Relaxed crystal structures

GdPdSb (P63mc), relaxed in r2SCAN:
{"group": "P6_3mc", "cell": {"a": 4.596, "c": 7.509}, "sites": [["Gd", "2a", 0, 0, 0], ["Pd", "2b", "1/3", "2/3", 0.172], ["Sb", "2b", "1/3", "2/3", 0.7732]]}

TaGeSb (P4/nmm), relaxed in r2SCAN:
{"group": "P4/nmm", "origin": 2, "cell": {"a": 3.743, "c": 8.164}, "sites": [["Ta", "2c", 0.25, 0.25, 0.2457], ["Ge", "2a", 0.75, 0.25, 0], ["Sb", "2c", 0.25, 0.25, 0.6138]]}

TaSbAs (P4/nmm), relaxed in r2SCAN:
{"group": "P4/nmm", "origin": 2, "cell": {"a": 3.887, "c": 7.891}, "sites": [["Ta", "2c", 0.25, 0.25, 0.2415], ["As", "2a", 0.75, 0.25, 0], ["Sb", "2c", 0.25, 0.25, 0.6204]]}

ThGeSb (P4/nmm), relaxed in r2SCAN:
{"group": "P4/nmm", "origin": 2, "cell": {"a": 4.208, "c": 9.25}, "sites": [["Th", "2c", 0.25, 0.25, 0.2591], ["Ge", "2a", 0.75, 0.25, 0], ["Sb", "2c", 0.25, 0.25, 0.6193]]}

NbSiSb (I4/mmm), relaxed in r2SCAN:
{"group": "I4/mmm", "cell": {"a": 3.686, "c": 16.268}, "sites": [["Nb", "4e", 0, 0, 0.1198], ["Si", "4c", 0, 0.5, 0], ["Sb", "4e", 0, 0, 0.3061]]}

NbSiSb (Pnma), relaxed in r2SCAN:
{"group": "Pnma", "cell": {"a": 6.703, "b": 3.677, "c": 8.961}, "sites": [["Nb", "4c", 0.2521, 0.25, 0.3353], ["Sb", "4c", 0.0781, 0.25, 0.634], ["Si", "4c", 0.1127, 0.25, 0.0361]]}
